Relaxed surfaces of AgLiSrSiS4 (I-4)

Miller indices refer to the conventional cell with roughly a = 6.6 Å, c = 7.7 Å. A slab's termination, or an adsorbate's site, needn't be the most stable one. Unless it was free, the lattice is the bulk crystal's, which may come from another functional.

A (100) slab (4 Ag, 4 Li, 16 S, 4 Si and 4 Sr atoms), relaxed in r2SCAN:
32
Lattice="6.6069 0 0 0 7.756 0 0 0 27.9078" pbc="T T F"
S 5.489 2.458 7.66
S 0.978 5.334 7.694
Si 6.536 3.907 8.809
Ag 3.47 2.392 9.044
Li 2.873 5.237 9.126
Sr 6.552 7.752 9.146
S 1.301 2.788 10.119
S 5.167 4.99 10.104
S 2.087 6.576 11.029
S 4.64 1.197 11.184
Ag 6.535 5.802 12.198
Li 0.084 2.006 12.254
Si 3.313 7.755 12.323
Sr 3.323 3.866 12.382
S 2.038 1.224 13.507
S 4.461 6.51 13.611
S 5.45 2.632 14.297
S 1.265 5.102 14.4
Sr 6.587 7.744 15.526
Si 6.597 3.877 15.585
Ag 3.375 1.924 15.71
Li 3.219 5.884 15.654
S 5.27 5.075 16.724
S 1.216 2.698 16.878
S 4.743 1.112 17.803
S 2.003 6.666 17.789
Li 0.431 1.359 18.782
Sr 3.358 3.874 18.762
Ag 6.44 6.27 18.863
Si 3.375 0.029 19.099
S 2.325 1.456 20.214
S 4.421 6.336 20.248

A (001) slab (3 Ag, 3 Li, 12 S, 3 Si and 3 Sr atoms), relaxed in r2SCAN with the first 10 atoms held:
24
Lattice="6.6069 0 0 0 6.6069 0 0 0 27.034" pbc="T T F"
Ag 3.303 0 11.578
Li 0 3.303 11.578
S 2.005 2.121 12.315
S 4.602 4.486 12.315
Sr 0 0 13.517
Si 3.303 3.303 13.517
S 4.486 2.005 14.719
S 2.121 4.602 14.719
Li 3.303 0 15.456
Ag 0 3.303 15.456
Ag 0 3.303 8.317
S 1.283 1.291 8.386
S 5.324 5.315 8.386
Si 0 0 9.515
Sr 3.303 3.303 9.806
S 5.406 1.262 10.788
S 1.201 5.345 10.788
S 1.285 1.18 16.265
S 5.321 5.427 16.265
Sr 3.303 3.303 17.184
Si 0 0 17.554
S 5.366 1.351 18.638
S 1.241 5.256 18.638
Li 0 3.303 18.912

A (101) slab (6 Ag, 6 Li, 24 S, 6 Si and 6 Sr atoms), relaxed in r2SCAN with the first 20 atoms held:
48
Lattice="6.6069 0 0 0 10.1885 0 0 0 30.4884" pbc="T T F"
Sr 3.303 0.81 12.729
Sr 0 5.904 12.729
S 2.121 3.689 13.476
S 5.424 8.783 13.476
Ag 0 2.286 13.987
Ag 3.303 7.38 13.987
S 1.299 0.35 15.123
S 4.602 5.444 15.123
Si 3.303 3.762 15.244
Si 0 8.856 15.244
S 4.486 2.005 15.453
S 1.183 7.099 15.453
Li 3.303 0.144 16.502
Li 0 5.238 16.502
S 2.005 3.91 16.924
S 5.308 9.005 16.924
Sr 0 1.62 17.759
Sr 3.303 6.714 17.759
S 5.424 4.499 18.505
S 2.121 9.593 18.505
Sr 6.594 0.057 8.208
S 5.543 2.81 8.312
S 2.06 8.171 8.364
Ag 0.161 6.874 9.252
Ag 3.473 1.966 9.372
Si 6.605 3.041 10.149
S 1.264 4.705 10.135
Si 3.286 8.067 10.124
S 4.56 6.38 10.239
S 4.573 9.78 10.186
S 1.306 1.321 10.411
Li 3.334 4.506 11.334
Li 0.035 9.525 11.558
S 5.27 3.057 11.825
S 2.023 8.154 11.856
Ag 3.303 3.09 18.962
Ag 0.154 8.033 19.045
S 4.747 1.041 20.047
S 1.387 6.09 20.227
Si 6.565 4.53 20.329
S 4.573 7.854 20.32
Si 3.38 9.578 20.26
S 1.149 2.714 20.416
Li 0.392 0.369 20.87
Li 3.527 6.104 21.388
S 5.285 4.548 22.033
S 2.307 9.819 22.065
Sr 3.39 2.33 22.178

A (211) slab (4 Ag, 4 Li, 16 S, 4 Si and 4 Sr atoms), relaxed in r2SCAN with the first 13 atoms held:
32
Lattice="6.0716 0 0 1.3592 10.0975 0 0 0 25.772" pbc="T T F"
Ag 3.036 5.404 11.169
S 6.776 6.539 11.232
S 5.536 9.923 11.353
S 4.426 3.263 11.631
Sr 2.477 9.13 11.859
Li 0.559 2.758 12.55
Si 6.072 6.484 13.24
S 3.954 6.696 13.222
Ag 4.154 0.113 13.93
S 1.823 1.248 13.993
S 6.654 4.633 14.114
S 6.903 8.07 14.392
Sr 3.595 3.839 14.621
S 6.284 6.88 7.625
Si 2.117 6.854 8.288
S 4.319 1.781 8.427
S 3.003 5.032 8.531
Ag 0.19 0.347 8.708
S 3.121 8.58 8.792
Sr 6.023 4.197 9.187
Li 5.484 8.133 9.616
Si 3.628 1.684 10.423
S 1.51 1.876 10.489
Li 3.034 7.408 15.44
Si 1.096 1.195 16.024
S 5.045 1.445 16.062
Ag 6.294 4.62 16.769
Sr 5.849 8.693 17.024
S 2.915 9.441 16.99
S 1.902 2.867 17.13
S 4.362 6.026 17.079
Li 3.821 3.938 17.961
